Relaxed surfaces of Y2Ni2Au (Cmmm)

Miller indices refer to the conventional cell with roughly a = 3.9 Å, b = 13.7 Å, c = 3.6 Å. A slab's termination, or an adsorbate's site, needn't be the most stable one. Unless it was free, the lattice is the bulk crystal's, which may come from another functional.

A (111) slab (4 Au, 8 Ni and 8 Y atoms), relaxed in r2SCAN:
20
Lattice="5.2851 0 0 -1.3684 6.9408 0 0 0 24.1104" pbc="T T F"
Ni 3.929 3.875 7.822
Y 1.353 4.663 7.914
Au 3.988 6.461 8.313
Y 2.726 1.317 8.537
Ni 0.058 2.197 8.648
Ni 1.474 3.281 10.219
Y 4.107 4.198 10.42
Au 1.454 5.962 10.688
Y 0.198 0.763 11.089
Ni 2.844 1.652 11.262
Ni 4.187 2.777 12.848
Y 1.547 3.666 13.021
Au 4.209 5.407 13.422
Y 2.923 0.231 13.69
Ni 0.271 1.148 13.892
Ni 1.688 2.232 15.462
Y 4.305 3.112 15.573
Au 1.674 4.908 15.798
Y -0.976 6.706 16.196
Ni 3.102 0.554 16.288

A (111) slab with Cl added as an adsorbate (8 Au, 1 Cl, 16 Ni and 16 Y atoms), relaxed in r2SCAN with the first 20 atoms held:
41
Lattice="3.9166 6.9408 0 -6.6535 6.9408 0 0 0 24.1104" pbc="T T F"
Ni -1.356 3.875 6.572
Ni -2.725 10.815 6.572
Y -3.932 4.663 6.664
Y 1.353 4.663 6.664
Au -1.297 6.461 7.063
Au -2.666 13.402 7.063
Y -3.927 8.257 7.287
Y 1.358 8.257 7.287
Ni 0.058 2.197 7.398
Ni -1.311 9.138 7.398
Ni 1.474 3.281 8.969
Ni 0.106 10.221 8.969
Y -1.178 4.198 9.17
Y -2.546 11.139 9.17
Au -3.831 5.962 9.438
Au 1.454 5.962 9.438
Y 0.198 0.763 9.839
Y -1.17 7.704 9.839
Ni -3.809 8.593 10.012
Ni 1.476 8.593 10.012
Ni -1.097 2.775 11.598
Ni -2.479 9.703 11.634
Y 1.553 3.649 11.761
Y 0.159 10.599 11.767
Au -1.078 5.41 12.14
Au -2.446 12.315 12.288
Y -3.75 7.168 12.426
Y 1.552 7.17 12.412
Ni -1.112 8.08 12.648
Ni 0.254 1.125 12.659
Ni -4.958 9.156 14.178
Ni 0.314 9.17 14.167
Y -0.967 3.092 14.322
Au -3.459 4.92 14.488
Au 1.567 4.916 14.471
Y -2.347 10.07 14.498
Y -0.945 6.717 14.956
Ni -3.532 7.507 14.992
Ni 1.769 7.517 14.982
Y -6.245 6.648 15.084
Cl -2.282 11.528 16.773

A (111) slab with Cl added as an adsorbate (8 Au, 1 Cl, 16 Ni and 16 Y atoms), relaxed in r2SCAN with the first 20 atoms held:
41
Lattice="3.9166 6.9408 0 -6.6535 6.9408 0 0 0 24.1104" pbc="T T F"
Ni -1.356 3.875 6.572
Ni -2.725 10.815 6.572
Y -3.932 4.663 6.664
Y 1.353 4.663 6.664
Au -1.297 6.461 7.063
Au -2.666 13.402 7.063
Y -3.927 8.257 7.287
Y 1.358 8.257 7.287
Ni 0.058 2.197 7.398
Ni -1.311 9.138 7.398
Ni 1.474 3.281 8.969
Ni 0.106 10.221 8.969
Y -1.178 4.198 9.17
Y -2.546 11.139 9.17
Au -3.831 5.962 9.438
Au 1.454 5.962 9.438
Y 0.198 0.763 9.839
Y -1.17 7.704 9.839
Ni -3.809 8.593 10.012
Ni 1.476 8.593 10.012
Ni -1.106 2.787 11.608
Ni -2.474 9.703 11.623
Y 1.552 3.667 11.762
Y 0.172 10.612 11.762
Au -1.078 5.417 12.186
Au -2.453 12.329 12.172
Y 1.557 7.168 12.411
Y -3.733 7.173 12.459
Ni 0.261 1.143 12.625
Ni -1.102 8.096 12.668
Ni 0.373 9.211 14.136
Ni -4.977 9.191 14.16
Y -0.966 3.132 14.333
Y -2.337 10.02 14.424
Au -3.596 4.929 14.529
Au 1.671 4.909 14.528
Y -6.24 6.677 14.912
Y -0.925 6.744 15.004
Ni 1.753 7.504 14.99
Ni -3.628 7.494 15.156
Cl -2.135 8.454 16.728

A (111) slab with OH added as an adsorbate (8 Au, 1 H, 16 Ni, 1 O and 16 Y atoms), relaxed in r2SCAN with the first 20 atoms held:
42
Lattice="3.9166 6.9408 0 -6.6535 6.9408 0 0 0 24.1104" pbc="T T F"
Ni -1.356 3.875 6.572
Ni -2.725 10.815 6.572
Y -3.932 4.663 6.664
Y 1.353 4.663 6.664
Au -1.297 6.461 7.063
Au -2.666 13.402 7.063
Y -3.927 8.257 7.287
Y 1.358 8.257 7.287
Ni 0.058 2.197 7.398
Ni -1.311 9.138 7.398
Ni 1.474 3.281 8.969
Ni 0.106 10.221 8.969
Y -1.178 4.198 9.17
Y -2.546 11.139 9.17
Au -3.831 5.962 9.438
Au 1.454 5.962 9.438
Y 0.198 0.763 9.839
Y -1.17 7.704 9.839
Ni -3.809 8.593 10.012
Ni 1.476 8.593 10.012
Ni -1.1 2.772 11.598
Ni -2.477 9.713 11.624
Y 1.549 3.644 11.763
Y 0.161 10.601 11.767
Au -1.082 5.41 12.142
Au -2.449 12.326 12.256
Y -3.747 7.177 12.437
Y 1.55 7.17 12.419
Ni -1.107 8.085 12.634
Ni 0.256 1.125 12.655
Ni -4.963 9.16 14.189
Ni 0.309 9.171 14.172
Y -0.985 3.074 14.331
Au -3.448 4.926 14.49
Au 1.46 4.908 14.488
Y -2.347 10.095 14.496
Y -0.966 6.729 14.956
Ni -3.549 7.511 15.019
Ni 1.747 7.502 15.002
Y -6.249 6.611 15.085
O -2.443 11.609 16.155
H -3.2 11.476 16.738

A (111) slab with OH added as an adsorbate (8 Au, 1 H, 16 Ni, 1 O and 16 Y atoms), relaxed in r2SCAN with the first 20 atoms held:
42
Lattice="3.9166 6.9408 0 -6.6535 6.9408 0 0 0 24.1104" pbc="T T F"
Ni -1.356 3.875 6.572
Ni -2.725 10.815 6.572
Y -3.932 4.663 6.664
Y 1.353 4.663 6.664
Au -1.297 6.461 7.063
Au -2.666 13.402 7.063
Y -3.927 8.257 7.287
Y 1.358 8.257 7.287
Ni 0.058 2.197 7.398
Ni -1.311 9.138 7.398
Ni 1.474 3.281 8.969
Ni 0.106 10.221 8.969
Y -1.178 4.198 9.17
Y -2.546 11.139 9.17
Au -3.831 5.962 9.438
Au 1.454 5.962 9.438
Y 0.198 0.763 9.839
Y -1.17 7.704 9.839
Ni -3.809 8.593 10.012
Ni 1.476 8.593 10.012
Ni -1.108 2.787 11.614
Ni -2.472 9.699 11.619
Y 1.555 3.665 11.77
Y 0.172 10.611 11.759
Au -1.077 5.417 12.186
Au -2.458 12.33 12.151
Y 1.558 7.165 12.416
Y -3.741 7.167 12.461
Ni 0.262 1.147 12.627
Ni -1.102 8.089 12.653
Ni 0.407 9.211 14.109
Ni -4.997 9.197 14.176
Y -0.965 3.148 14.345
Y -2.325 9.982 14.438
Au -3.605 4.909 14.542
Au 1.675 4.904 14.552
Y -6.25 6.661 14.899
Y -0.927 6.788 15.018
Ni 1.755 7.5 15.009
Ni -3.65 7.457 15.114
O -2.063 8.408 16.13
H -2.223 8.58 17.063
